Relaxed structures from a DFT study of these cases:
- HfCl4 adsorbed on a full inhibitor layer of (dimethylamino)trimethylsilane (bound by SiMe3(NMe2) + H* → SiC3H9* + C2H7N; 2.0 per nm²), less one molecule per cell, on β-Si3N4(0001) with 6.0 OH and 6.0 NH per nm²
- the reaction O-H* + HfCl4 → O-HfCl3* + HCl at a full inhibitor layer of (dimethylamino)trimethylsilane (bound by SiMe3(NMe2) + H* → SiC3H9* + C2H7N; 2.0 per nm²), less one molecule per cell, on β-Si3N4(0001) with 6.0 OH and 6.0 NH per nm²
- the reaction O-[C3H9Si]* + HfCl4 → O-HfCl3* + [C3H9Si]Cl at a full inhibitor layer of (dimethylamino)trimethylsilane (bound by SiMe3(NMe2) + H* → SiC3H9* + C2H7N; 2.0 per nm²), less one molecule per cell, on β-Si3N4(0001) with 6.0 OH and 6.0 NH per nm²
- the reaction O-[C3H9Si]* + HfCl4 → O-HfCl3* + [C3H9Si]Cl at a full inhibitor layer of (dimethylamino)trimethylsilane (bound by SiMe3(NMe2) + H* → SiC3H9* + C2H7N; 2.0 per nm²) on β-Si3N4(0001) with 6.0 OH and 6.0 NH per nm²
- the reaction O-H* + HfCl4 → O-HfCl3* + HCl at a full inhibitor layer of (dimethylamino)trimethylsilane (bound by SiMe3(NMe2) + H* → SiC3H9* + C2H7N; 2.0 per nm²) on β-Si3N4(0001) with 6.0 OH and 6.0 NH per nm²
- HfCl4 adsorbed on a full inhibitor layer of (dimethylamino)trimethylsilane (bound by SiMe3(NMe2) + H* → SiC3H9* + C2H7N; 2.0 per nm²) on β-Si3N4(0001) with 6.0 OH and 6.0 NH per nm²

They can include metastable forms and reference structures, such as a clean host or a free molecule. Learned potentials proposed many of the starting structures, and made any amorphous part.

A slab (C9H60N60O9Si48), relaxed in r2SCAN+rVV10 with the first 60 atoms held:
186
Lattice="13.1581 0 0 -6.5791 11.3953 0 0 0 25" pbc="T T F"
H 10.907 0.976 6
H 6.859 1.361 6
H 1.971 1.461 6
H 4.328 4.775 6
H 0.28 5.159 6
H 8.55 5.26 6
H -2.251 8.573 6
H 6.859 8.958 6
H 1.971 9.058 6
H 4.546 1.866 6.36
H -0.657 2.727 6.36
H 9.269 3.005 6.359
H -2.033 5.664 6.36
H 5.922 6.525 6.36
H 2.689 6.803 6.359
H 4.546 9.463 6.36
H -0.657 10.323 6.36
H -3.89 10.602 6.359
N 8.772 0 7.197
Si 10.487 0.212 7.197
Si 7.731 1.379 7.197
Si 1.52 2.207 7.197
N -0.203 2.392 7.197
N 4.609 2.426 7.197
N 8.752 2.779 7.197
N 2.193 3.798 7.197
Si 3.908 4.011 7.197
Si 1.152 5.177 7.197
Si 8.099 6.006 7.197
N -1.97 6.225 7.197
N 6.376 6.191 7.197
N 2.173 6.577 7.197
N -4.386 7.597 7.197
Si -2.672 7.809 7.197
Si 7.731 8.975 7.197
Si 1.52 9.804 7.197
N -0.203 9.989 7.197
N 4.609 10.023 7.197
N -4.406 10.375 7.197
N 4.386 0 8.649
N 10.985 1.02 8.649
N 1.97 1.372 8.649
N 6.783 1.406 8.649
Si 5.059 1.591 8.649
Si -1.152 2.42 8.649
Si 9.251 3.586 8.649
N -2.193 3.799 8.649
N 4.406 4.818 8.649
N 0.203 5.205 8.649
N 8.549 5.171 8.649
Si -1.52 5.389 8.649
Si 5.427 6.218 8.649
Si 2.672 7.384 8.649
N 4.386 7.597 8.649
N -2.173 8.617 8.649
N 1.97 8.969 8.649
N 6.782 9.003 8.649
Si 5.059 9.188 8.649
Si -1.152 10.017 8.649
Si -3.908 11.183 8.649
N 8.766 0 10.117
Si 10.485 0.203 10.099
Si 7.736 1.389 10.098
Si 1.508 2.21 10.095
N -0.218 2.392 10.098
N 4.614 2.41 10.104
N 8.762 2.789 10.094
N 2.191 3.8 10.12
Si 3.91 3.999 10.102
Si 1.16 5.192 10.097
Si 8.092 6.007 10.091
N -1.959 6.21 10.104
N 6.364 6.19 10.1
N 2.186 6.59 10.098
N -4.384 7.596 10.115
Si -2.665 7.796 10.1
Si 7.738 8.981 10.098
Si 1.507 9.804 10.099
N -0.221 9.987 10.099
N 4.62 10.012 10.105
N -4.397 10.385 10.097
N 10.951 1.025 11.544
N 1.976 1.383 11.537
N 6.795 1.43 11.549
N 0.221 5.226 11.549
N 8.571 5.181 11.528
N 1.974 8.98 11.542
Si 5.075 1.581 11.566
Si -1.162 2.399 11.56
Si 9.254 3.596 11.55
N 4.398 4.801 11.559
Si -1.498 5.381 11.566
Si 5.419 6.204 11.561
Si 2.673 7.404 11.559
N -2.175 8.596 11.558
N 6.799 8.993 11.551
Si 5.077 9.189 11.573
Si -1.153 9.997 11.568
Si -3.914 11.196 11.556
N -2.189 3.797 11.664
N 4.39 7.595 11.658
N -2.195 11.388 11.672
N -0.14 2.388 12.918
N 6.442 6.168 12.922
N -0.126 10.001 12.921
N 4.618 10.094 12.946
Si 10.487 0.237 13.017
Si 7.725 1.344 13.014
Si 1.537 2.208 13.001
N 4.575 2.444 12.987
N 8.747 2.737 12.962
Si 3.895 4.023 13.018
Si 1.146 5.139 13.016
Si 8.124 5.997 12.988
N -1.995 6.242 12.989
N 2.174 6.522 12.957
Si -2.676 7.82 13.017
Si 7.721 8.926 13.008
Si 1.561 9.812 13.013
N -4.423 10.319 12.96
N 8.783 7.575 13.136
N 8.784 0.002 13.155
N 2.198 3.786 13.161
H 4.077 1.815 13.619
H 9.533 2.636 13.602
H -2.494 5.612 13.619
H 2.94 6.466 13.624
H -3.641 10.237 13.607
H -0.597 2.689 13.769
H 5.929 6.158 13.792
H 4.656 9.559 13.806
H -0.567 10.378 13.751
H 1.832 0.413 14.182
H 5.992 1.953 14.17
H 8.446 4.208 14.179
H -0.575 5.761 14.169
H 1.821 8.024 14.215
O 10.938 1.142 14.291
O 2.051 1.355 14.307
O 6.75 1.359 14.326
O 4.374 4.906 14.304
O 0.169 5.15 14.325
O 8.617 5.161 14.313
O -2.232 8.708 14.3
O 2.021 8.968 14.338
O 6.774 8.948 14.358
H 7.019 8.249 14.972
H -1.13 11.086 15.915
Si 10.955 1.098 15.952
Si 4.338 4.9 15.967
Si -2.154 8.811 15.951
H -2.893 11.182 15.959
H 0.226 1.601 16.117
H 6.721 5.643 16.076
H 0.253 8.307 16.092
H 3.573 10.159 16.13
H 5.345 10.232 16.112
H 8.507 1.468 16.182
H 3.722 2.516 16.151
H -0.724 3.085 16.151
H 1.867 5.143 16.162
H 2.669 6.715 16.221
H 5.583 7.011 16.159
H -3.947 7.117 16.238
H 5.477 2.716 16.309
H 9.391 2.998 16.26
H -0.688 6.827 16.304
C -2.029 10.628 16.34
C -0.697 2.046 16.497
C 2.745 5.67 16.54
C 5.766 5.982 16.489
C -0.652 7.892 16.544
H -4.569 8.76 16.49
C 4.442 10.715 16.496
C 9.412 1.946 16.563
C 4.509 3.15 16.572
C -3.72 8.095 16.673
H -1.994 10.794 17.42
H -0.633 2.071 17.588
H 2.696 5.668 17.632
H 5.865 6.01 17.576
H -0.552 7.98 17.63
H 4.455 10.638 17.586
H 9.371 1.927 17.656
H 4.414 3.106 17.66
H -3.635 7.97 17.755

A slab (C9Cl3H59HfN60O9Si48), relaxed in r2SCAN+rVV10 with the first 60 atoms held:
189
Lattice="13.1581 0 0 -6.5791 11.3953 0 0 0 30" pbc="T T F"
H 10.907 0.976 6
H 6.859 1.361 6
H 1.971 1.461 6
H 4.328 4.775 6
H 0.28 5.159 6
H 8.55 5.26 6
H -2.251 8.573 6
H 6.859 8.958 6
H 1.971 9.058 6
H 4.546 1.866 6.36
H -0.657 2.727 6.36
H 9.269 3.005 6.359
H -2.033 5.664 6.36
H 5.922 6.525 6.36
H 2.689 6.803 6.359
H 4.546 9.463 6.36
H -0.657 10.323 6.36
H -3.89 10.602 6.359
N 8.772 0 7.197
Si 10.487 0.212 7.197
Si 7.731 1.379 7.197
Si 1.52 2.207 7.197
N -0.203 2.392 7.197
N 4.609 2.426 7.197
N 8.752 2.779 7.197
N 2.193 3.798 7.197
Si 3.908 4.011 7.197
Si 1.152 5.177 7.197
Si 8.099 6.006 7.197
N -1.97 6.225 7.197
N 6.376 6.191 7.197
N 2.173 6.577 7.197
N -4.386 7.597 7.197
Si -2.672 7.809 7.197
Si 7.731 8.975 7.197
Si 1.52 9.804 7.197
N -0.203 9.989 7.197
N 4.609 10.023 7.197
N -4.406 10.375 7.197
N 4.386 0 8.649
N 10.985 1.02 8.649
N 1.97 1.372 8.649
N 6.783 1.406 8.649
Si 5.059 1.591 8.649
Si -1.152 2.42 8.649
Si 9.251 3.586 8.649
N -2.193 3.799 8.649
N 4.406 4.818 8.649
N 0.203 5.205 8.649
N 8.549 5.171 8.649
Si -1.52 5.389 8.649
Si 5.427 6.218 8.649
Si 2.672 7.384 8.649
N 4.386 7.597 8.649
N -2.173 8.617 8.649
N 1.97 8.969 8.649
N 6.782 9.003 8.649
Si 5.059 9.188 8.649
Si -1.152 10.017 8.649
Si -3.908 11.183 8.649
Si 10.491 0.199 10.102
Si 7.742 1.388 10.093
Si 1.507 2.212 10.092
N -0.219 2.398 10.095
N 4.615 2.413 10.099
N 8.759 2.792 10.091
N 2.194 3.801 10.128
Si 3.915 4.002 10.117
Si 1.161 5.191 10.1
Si 8.085 6.009 10.092
N -1.959 6.21 10.102
N 6.355 6.192 10.112
N 2.193 6.585 10.099
N 8.77 7.598 10.114
Si -2.667 7.794 10.098
Si 7.735 8.982 10.102
Si 1.51 9.804 10.094
N -0.215 9.984 10.091
N 4.628 10.011 10.108
N -4.4 10.382 10.092
N 2.192 11.393 10.113
N 10.963 1.017 11.547
N 1.968 1.377 11.53
N 6.797 1.424 11.537
Si 5.081 1.565 11.545
Si 9.242 3.61 11.546
N 8.559 5.193 11.532
N 1.974 8.974 11.532
Si -3.904 11.2 11.539
Si -1.173 2.408 11.552
N 4.408 4.786 11.602
N 0.225 5.228 11.554
Si -1.496 5.383 11.566
Si 5.416 6.202 11.584
Si 2.676 7.399 11.561
N -2.168 8.59 11.55
N 6.802 9.007 11.574
Si 5.076 9.196 11.586
Si -1.149 9.988 11.556
N -2.188 11.376 11.64
N 10.959 3.803 11.654
N 4.39 7.6 11.667
N -0.156 2.411 12.904
N 8.735 2.742 12.944
N -0.124 10.004 12.907
N -4.379 10.324 12.95
Si 10.478 0.251 13.026
Si 7.725 1.347 13.001
Si 1.513 2.196 12.992
N 4.561 2.39 12.962
Si 1.153 5.127 13.022
Si 8.115 6.013 12.996
N -1.993 6.239 12.99
N 6.426 6.185 12.963
N 2.195 6.503 12.961
Si -2.66 7.821 13.016
Si 7.753 8.95 13.014
Si 1.559 9.816 12.993
N 4.595 10.089 12.969
N 8.779 0.004 13.146
Si 3.904 3.97 13.057
N -4.366 7.587 13.133
N 2.197 3.764 13.17
H 4.099 1.747 13.601
H 9.509 2.671 13.6
H -2.496 5.612 13.619
H 2.951 6.467 13.643
H -3.589 10.244 13.587
H 4.324 9.477 13.735
H -0.561 10.371 13.742
H -0.617 2.657 13.77
H 5.919 6.021 13.828
H 1.773 0.349 14.093
H 6.002 1.964 14.16
H 8.428 4.231 14.207
H -0.575 5.754 14.175
H 1.864 8.022 14.189
O 10.899 1.186 14.29
O 1.943 1.293 14.284
O 6.76 1.371 14.319
O 0.181 5.158 14.332
O 8.621 5.18 14.307
O -2.175 8.721 14.276
O 2.057 8.969 14.298
O 6.911 9.048 14.425
O 4.41 4.665 14.454
H 3.429 1.756 15.645
Si 10.704 1.44 15.925
H 8.502 2.625 15.878
H 9.843 3.799 15.875
Si -1.946 8.81 15.917
H -4.263 9.656 15.909
H -0.417 10.78 15.92
Si 4.175 4.135 16.046
H 0.51 9.279 16.017
H 5.163 1.837 16.077
Cl 4.396 7.732 16.068
H 0.035 1.381 16.185
C 4.178 2.279 16.234
H -0.608 3.024 16.161
H 1.714 4.237 16.182
H -2.584 6.418 16.167
Hf 6.535 8.61 16.23
C 9.508 2.832 16.253
H -0.836 6.658 16.343
C -0.411 9.767 16.336
H 3.811 10.378 16.33
H 2.313 11.282 16.374
C -0.788 2.008 16.531
H 6.556 4.604 16.541
H 2.386 5.833 16.495
C -3.386 9.831 16.541
H -3.161 10.898 16.457
C -1.818 7.076 16.582
C 2.538 4.766 16.663
C 3.366 11.311 16.669
C 5.615 4.663 17.093
Cl 7.974 7.006 17.055
H 3.926 2.111 17.288
H 9.423 2.936 17.341
H -0.374 9.876 17.425
H 5.531 5.66 17.515
H -0.747 2.05 17.622
H -3.655 9.628 17.577
H 2.467 4.588 17.74
H -1.925 7.057 17.669
Cl 6.48 10.361 17.756
H 3.413 11.324 17.761
H 5.689 3.959 17.926

A slab (C9H60N60O9Si48), relaxed in r2SCAN+rVV10 with the first 60 atoms held:
186
Lattice="13.1581 0 0 -6.5791 11.3953 0 0 0 25" pbc="T T F"
H 10.907 0.976 6
H 6.859 1.361 6
H 1.971 1.461 6
H 4.328 4.775 6
H 0.28 5.159 6
H 8.55 5.26 6
H -2.251 8.573 6
H 6.859 8.958 6
H 1.971 9.058 6
H 4.546 1.866 6.36
H -0.657 2.727 6.36
H 9.269 3.005 6.359
H -2.033 5.664 6.36
H 5.922 6.525 6.36
H 2.689 6.803 6.359
H 4.546 9.463 6.36
H -0.657 10.323 6.36
H -3.89 10.602 6.359
N 8.772 0 7.197
Si 10.487 0.212 7.197
Si 7.731 1.379 7.197
Si 1.52 2.207 7.197
N -0.203 2.392 7.197
N 4.609 2.426 7.197
N 8.752 2.779 7.197
N 2.193 3.798 7.197
Si 3.908 4.011 7.197
Si 1.152 5.177 7.197
Si 8.099 6.006 7.197
N -1.97 6.225 7.197
N 6.376 6.191 7.197
N 2.173 6.577 7.197
N -4.386 7.597 7.197
Si -2.672 7.809 7.197
Si 7.731 8.975 7.197
Si 1.52 9.804 7.197
N -0.203 9.989 7.197
N 4.609 10.023 7.197
N -4.406 10.375 7.197
N 4.386 0 8.649
N 10.985 1.02 8.649
N 1.97 1.372 8.649
N 6.783 1.406 8.649
Si 5.059 1.591 8.649
Si -1.152 2.42 8.649
Si 9.251 3.586 8.649
N -2.193 3.799 8.649
N 4.406 4.818 8.649
N 0.203 5.205 8.649
N 8.549 5.171 8.649
Si -1.52 5.389 8.649
Si 5.427 6.218 8.649
Si 2.672 7.384 8.649
N 4.386 7.597 8.649
N -2.173 8.617 8.649
N 1.97 8.969 8.649
N 6.782 9.003 8.649
Si 5.059 9.188 8.649
Si -1.152 10.017 8.649
Si -3.908 11.183 8.649
N 8.769 0.001 10.12
Si 10.489 0.199 10.1
Si 7.74 1.394 10.097
Si 1.512 2.209 10.091
N -0.215 2.39 10.098
N 4.622 2.412 10.104
N 8.766 2.791 10.098
N 2.195 3.798 10.115
Si 3.914 3.998 10.1
Si 1.159 5.183 10.098
Si 8.086 6.006 10.099
N -1.96 6.214 10.104
N 6.358 6.19 10.099
N 2.181 6.587 10.098
N 8.766 7.597 10.115
Si -2.672 7.8 10.1
Si 7.737 8.986 10.098
Si 1.508 9.806 10.095
N -0.218 9.988 10.097
N 4.614 10.006 10.104
N -4.395 10.386 10.094
N 1.989 1.382 11.528
N 6.802 1.429 11.549
N 0.219 5.197 11.55
N 8.552 5.182 11.543
N -2.202 8.62 11.545
N 1.972 8.978 11.539
Si -3.902 11.195 11.549
N 10.977 1.002 11.556
Si 5.084 1.585 11.567
Si -1.16 2.403 11.559
Si 9.252 3.607 11.559
N 4.403 4.799 11.556
Si -1.502 5.39 11.572
Si 5.425 6.2 11.569
Si 2.663 7.396 11.559
N 6.796 9.03 11.551
Si 5.076 9.179 11.568
Si -1.16 9.996 11.56
N 4.393 -0.001 11.663
N -2.188 3.795 11.659
N 4.382 7.59 11.673
N -0.135 2.365 12.916
N 6.45 6.202 12.924
N -1.964 6.293 12.945
N -0.138 9.992 12.92
Si 10.479 0.227 13.018
Si 7.731 1.342 13.012
Si 1.546 2.199 12.988
N 4.585 2.446 12.989
N 8.755 2.727 12.961
Si 3.901 4.021 13.014
Si 1.138 5.127 13.006
Si 8.138 6.015 13.015
N 2.153 6.52 12.963
Si -2.673 7.831 13.017
Si 7.73 8.945 13.015
Si 1.54 9.808 13.001
N 4.579 10.043 12.989
N -4.404 10.336 12.96
N 2.202 3.778 13.136
N -4.375 7.6 13.146
N 2.204 11.385 13.156
H 4.098 1.816 13.627
H 9.526 2.662 13.621
H 2.934 6.438 13.611
H 4.085 9.416 13.625
H -3.611 10.232 13.592
H -0.633 2.476 13.788
H -1.944 5.749 13.799
H 6.006 6.562 13.759
H -0.585 10.357 13.751
H 1.875 0.41 14.168
H 6.027 1.964 14.209
H 8.42 4.228 14.207
H 1.83 8.024 14.207
H 6.007 9.563 14.18
O 10.951 1.116 14.299
O 6.762 1.337 14.328
O 2.043 1.363 14.311
O 4.341 4.912 14.297
O 0.167 5.123 14.339
O 8.602 5.174 14.34
O -2.227 8.732 14.291
O 2.056 8.966 14.313
O 6.769 8.975 14.336
H 0.517 4.552 15.03
H 6.623 3.834 15.907
Si 4.432 4.963 15.95
H 4.16 7.422 15.917
Si -2.162 8.802 15.946
H -1.226 11.108 15.919
Si 10.917 1.103 15.962
H 5.872 7.004 16.037
H -2.99 11.152 16.03
H 0.171 1.729 16.06
H -0.562 6.927 16.107
H 8.461 1.46 16.156
H 9.337 2.995 16.21
H -0.889 3.149 16.202
H 0.277 8.48 16.16
H 3.578 10.158 16.15
H 2.411 3.563 16.264
H -3.763 6.954 16.343
H -4.591 8.506 16.311
H 5.346 10.244 16.267
H 2.023 5.295 16.439
C 4.869 6.722 16.372
C -2.097 10.619 16.368
C 9.362 1.949 16.533
C -0.759 2.102 16.498
H 5.369 2.72 16.467
C 5.723 3.754 16.521
C -0.611 7.944 16.507
C 4.414 10.737 16.555
C 2.764 4.521 16.661
C -3.684 8 16.651
H -2.025 10.763 17.449
H 4.828 6.883 17.452
H 9.311 1.953 17.625
H -0.646 2.091 17.585
H 6.013 3.945 17.557
H -0.57 7.886 17.597
H 4.346 10.693 17.645
H 2.82 4.427 17.748
H -3.665 8.031 17.744

A slab (C9Cl4H60HfN60O9Si48), relaxed in r2SCAN+rVV10 with the first 60 atoms held:
191
Lattice="13.1581 0 0 -6.5791 11.3953 0 0 0 30" pbc="T T F"
H 10.907 0.976 6
H 6.859 1.361 6
H 1.971 1.461 6
H 4.328 4.775 6
H 0.28 5.159 6
H 8.55 5.26 6
H -2.251 8.573 6
H 6.859 8.958 6
H 1.971 9.058 6
H 4.546 1.866 6.36
H -0.657 2.727 6.36
H 9.269 3.005 6.359
H -2.033 5.664 6.36
H 5.922 6.525 6.36
H 2.689 6.803 6.359
H 4.546 9.463 6.36
H -0.657 10.323 6.36
H -3.89 10.602 6.359
N 8.772 0 7.197
Si 10.487 0.212 7.197
Si 7.731 1.379 7.197
Si 1.52 2.207 7.197
N -0.203 2.392 7.197
N 4.609 2.426 7.197
N 8.752 2.779 7.197
N 2.193 3.798 7.197
Si 3.908 4.011 7.197
Si 1.152 5.177 7.197
Si 8.099 6.006 7.197
N -1.97 6.225 7.197
N 6.376 6.191 7.197
N 2.173 6.577 7.197
N -4.386 7.597 7.197
Si -2.672 7.809 7.197
Si 7.731 8.975 7.197
Si 1.52 9.804 7.197
N -0.203 9.989 7.197
N 4.609 10.023 7.197
N -4.406 10.375 7.197
N 4.386 0 8.649
N 10.985 1.02 8.649
N 1.97 1.372 8.649
N 6.783 1.406 8.649
Si 5.059 1.591 8.649
Si -1.152 2.42 8.649
Si 9.251 3.586 8.649
N -2.193 3.799 8.649
N 4.406 4.818 8.649
N 0.203 5.205 8.649
N 8.549 5.171 8.649
Si -1.52 5.389 8.649
Si 5.427 6.218 8.649
Si 2.672 7.384 8.649
N 4.386 7.597 8.649
N -2.173 8.617 8.649
N 1.97 8.969 8.649
N 6.782 9.003 8.649
Si 5.059 9.188 8.649
Si -1.152 10.017 8.649
Si -3.908 11.183 8.649
N 8.769 0.007 10.119
Si 10.49 0.199 10.104
Si 7.731 1.394 10.098
Si 1.512 2.209 10.094
N -0.215 2.385 10.101
N 4.616 2.413 10.101
N 8.748 2.792 10.09
N 2.195 3.799 10.12
Si 3.916 4.002 10.106
Si 1.16 5.184 10.097
Si 8.082 6.007 10.097
N -1.962 6.209 10.086
N 6.357 6.193 10.096
N 2.177 6.591 10.096
N -4.387 7.599 10.127
Si -2.665 7.795 10.11
Si 7.741 8.991 10.103
Si 1.509 9.812 10.095
N -0.221 9.981 10.105
N 4.626 10.013 10.102
N -4.39 10.392 10.101
N 1.976 1.397 11.547
Si 9.228 3.603 11.548
N 0.206 5.189 11.547
N 8.526 5.179 11.54
Si -1.519 5.331 11.518
Si 2.682 7.415 11.54
N 1.991 9 11.54
N 10.987 0.98 11.572
N 6.791 1.432 11.55
Si 5.07 1.591 11.568
Si -1.169 2.389 11.556
N 10.945 3.757 11.594
N 4.397 4.806 11.563
Si 5.418 6.208 11.565
N 4.396 7.608 11.636
N -2.163 8.574 11.587
N 6.816 9.045 11.565
Si 5.093 9.186 11.566
Si -1.158 9.986 11.576
Si -3.903 11.21 11.557
N -2.185 11.39 11.666
N -0.174 2.431 12.945
N -2.098 6.129 12.878
N 6.448 6.25 12.914
N 2.17 6.545 12.901
N -0.144 9.983 12.943
Si 10.472 0.21 13.031
Si 7.717 1.349 13.014
Si 1.513 2.24 13.002
N 4.528 2.457 12.968
N 8.749 2.725 12.954
Si 3.872 4.056 13.038
Si 1.143 5.219 13
Si 8.126 6.024 13.012
Si -2.632 7.724 13.036
Si 7.754 8.946 13.03
Si 1.539 9.806 12.997
N 4.577 10.03 12.99
N -4.375 10.333 12.968
N 2.15 3.829 13.179
N -4.347 7.604 13.193
N 2.191 11.392 13.16
H 4.062 1.826 13.618
H 9.504 2.69 13.634
H -2.378 5.52 13.639
H 4.11 9.389 13.631
H -3.599 10.276 13.623
H -0.685 2.178 13.785
H 5.989 6.564 13.76
H 2.55 6.892 13.773
H -0.564 10.355 13.789
H 1.855 0.423 14.148
H 5.993 1.978 14.174
H 8.33 4.223 14.215
H 6.026 9.579 14.183
O 10.978 1.063 14.328
O 1.991 1.377 14.308
O 6.732 1.36 14.315
O 4.405 4.867 14.323
O 8.564 5.16 14.324
O 2.087 8.908 14.272
O 0.233 5.597 14.379
O -1.919 8.233 14.417
O 6.793 9 14.351
H -0.204 4.85 14.815
H 1.742 9.221 15.125
Hf -0.802 7.356 15.781
H -2.66 10.63 15.768
H -4.329 9.994 15.861
Si 10.941 0.964 15.999
Si 4.53 4.887 15.978
H 3.661 7.216 16.05
H 5.433 7.181 16.041
H 6.998 4.68 16.146
H 3.598 9.985 16.09
H 8.495 1.314 16.2
H 0.221 1.396 16.162
H 6.247 3.079 16.188
Cl -2.04 5.337 16.235
H 9.364 2.855 16.272
H 2.148 4.259 16.331
Cl -0.073 9.667 16.307
H 5.352 10.089 16.279
H 2.62 0.229 16.446
H 3.21 2.85 16.376
H -0.694 2.896 16.369
C 4.537 6.691 16.438
C -3.574 10.604 16.364
C 6.138 4.117 16.514
C 4.405 10.574 16.53
C -0.682 1.828 16.599
C 9.393 1.806 16.583
C 3.116 3.897 16.678
Cl 1.084 6.738 17.134
H 4.538 6.832 17.522
H 6.188 4.117 17.607
H 4.287 10.511 17.615
H -0.604 1.745 17.687
H 9.339 1.798 17.675
H 3.109 3.938 17.771
Cl -2.453 7.945 17.812
Si -3.251 9.943 18.053
H 7.67 8.958 18.368
H -1.093 11.035 18.525
C -4.827 9.59 18.964
C -2.036 10.909 19.057
H -5.348 10.532 19.159
H 4.126 0.506 19.258
H -4.648 9.099 19.922
H -1.836 10.426 20.014

A slab (C6Cl3H51HfN60O9Si47), relaxed in r2SCAN+rVV10 with the first 60 atoms held:
177
Lattice="13.1581 0 0 -6.5791 11.3953 0 0 0 30" pbc="T T F"
H 10.907 0.976 6
H 6.859 1.361 6
H 1.971 1.461 6
H 4.328 4.775 6
H 0.28 5.159 6
H 8.55 5.26 6
H -2.251 8.573 6
H 6.859 8.958 6
H 1.971 9.058 6
H 4.546 1.866 6.36
H -0.657 2.727 6.36
H 9.269 3.005 6.359
H -2.033 5.664 6.36
H 5.922 6.525 6.36
H 2.689 6.803 6.359
H 4.546 9.463 6.36
H -0.657 10.323 6.36
H -3.89 10.602 6.359
N 8.772 0 7.197
Si 10.487 0.212 7.197
Si 7.731 1.379 7.197
Si 1.52 2.207 7.197
N -0.203 2.392 7.197
N 4.609 2.426 7.197
N 8.752 2.779 7.197
N 2.193 3.798 7.197
Si 3.908 4.011 7.197
Si 1.152 5.177 7.197
Si 8.099 6.006 7.197
N -1.97 6.225 7.197
N 6.376 6.191 7.197
N 2.173 6.577 7.197
N -4.386 7.597 7.197
Si -2.672 7.809 7.197
Si 7.731 8.975 7.197
Si 1.52 9.804 7.197
N -0.203 9.989 7.197
N 4.609 10.023 7.197
N -4.406 10.375 7.197
N 4.386 0 8.649
N 10.985 1.02 8.649
N 1.97 1.372 8.649
N 6.783 1.406 8.649
Si 5.059 1.591 8.649
Si -1.152 2.42 8.649
Si 9.251 3.586 8.649
N -2.193 3.799 8.649
N 4.406 4.818 8.649
N 0.203 5.205 8.649
N 8.549 5.171 8.649
Si -1.52 5.389 8.649
Si 5.427 6.218 8.649
Si 2.672 7.384 8.649
N 4.386 7.597 8.649
N -2.173 8.617 8.649
N 1.97 8.969 8.649
N 6.782 9.003 8.649
Si 5.059 9.188 8.649
Si -1.152 10.017 8.649
Si -3.908 11.183 8.649
N 8.769 0 10.131
Si 10.491 0.195 10.107
Si 7.733 1.393 10.099
Si 1.509 2.214 10.096
N -0.219 2.384 10.105
N 4.622 2.422 10.097
N 8.754 2.788 10.091
N 2.196 3.804 10.12
Si 3.918 4.006 10.108
Si 1.161 5.19 10.102
Si 8.085 6.003 10.101
N -1.959 6.203 10.092
N 6.359 6.191 10.099
N 2.181 6.597 10.099
N 8.772 7.594 10.123
Si -2.666 7.788 10.103
Si 7.744 8.987 10.103
Si 1.502 9.808 10.099
N -0.221 9.992 10.09
N 4.625 10.007 10.11
N -4.402 10.394 10.098
N 1.961 1.404 11.549
N 6.793 1.435 11.549
N 8.541 5.176 11.543
Si -1.512 5.337 11.536
Si -1.205 10.018 11.525
N 4.363 0.019 11.62
N 10.979 0.972 11.58
Si 5.07 1.598 11.563
Si -1.168 2.382 11.568
Si 9.235 3.597 11.553
N 10.953 3.757 11.611
N 4.409 4.802 11.569
N 0.218 5.211 11.561
Si 5.436 6.2 11.578
Si 2.69 7.41 11.551
N -2.163 8.584 11.555
N 1.943 8.978 11.57
N 6.829 9.036 11.572
Si 5.11 9.181 11.57
Si -3.926 11.221 11.554
N 4.406 7.605 11.653
N 8.756 2.695 12.948
N -2.079 6.15 12.892
N 6.477 6.243 12.924
N 2.223 6.529 12.921
N -0.207 10.13 12.874
Si 10.461 0.2 13.04
Si 7.715 1.327 13.018
Si 1.516 2.235 13.017
N -0.171 2.418 12.957
N 4.543 2.449 12.974
Si 3.883 4.04 13.041
Si 1.16 5.212 13.015
Si 8.164 6.03 13.022
Si -2.593 7.757 13.031
Si 7.775 8.945 13.041
Si 1.43 9.818 12.989
N 4.58 10.029 12.989
N -4.372 10.342 12.972
N 2.162 3.82 13.175
N -4.313 7.613 13.201
N 2.184 11.345 13.201
H 4.081 1.816 13.627
H 9.505 2.668 13.634
H -3.594 10.293 13.628
H -2.346 5.564 13.675
H 2.87 6.586 13.7
H 4.254 9.373 13.691
H -0.631 10.55 13.693
H -0.686 2.182 13.798
H 6.021 6.545 13.777
H 1.857 0.43 14.193
H 6.026 1.98 14.228
H 8.376 4.228 14.227
O 10.955 1.073 14.323
O 6.743 1.331 14.324
O 2.012 1.383 14.323
O 4.396 4.872 14.325
O 8.624 5.16 14.328
O -1.789 8.369 14.3
H 6.127 9.662 14.265
O 0.289 5.629 14.381
O 1.399 8.86 14.373
O 6.812 8.984 14.361
H -0.199 4.964 14.88
H 2.144 8.643 14.959
Hf -0.359 7.838 15.557
H 6.887 3.894 15.93
Si 10.83 1.049 15.998
Si 4.571 4.792 15.986
H 4.434 7.278 15.996
H 8.491 1.875 16.065
H 0.153 1.108 16.242
H 9.647 3.223 16.171
H 6.1 6.712 16.209
H 4.645 9.98 16.178
H 2.905 10.384 16.186
H 5.743 2.596 16.328
H -0.545 2.724 16.38
H 2.865 3.077 16.387
H 2.117 4.684 16.376
C 9.45 2.191 16.483
C 5.965 3.656 16.463
C 5.056 6.521 16.477
C 3.895 10.696 16.531
C -0.697 1.67 16.635
C 2.992 4.119 16.698
Cl -1.621 6.176 16.676
Cl 1.74 7.332 16.753
Cl -0.729 9.744 16.851
H 6.171 3.802 17.528
H 9.34 2.209 17.571
H 4.96 6.674 17.555
H 3.879 10.617 17.621
H -0.662 1.606 17.726
H 3.015 4.143 17.791
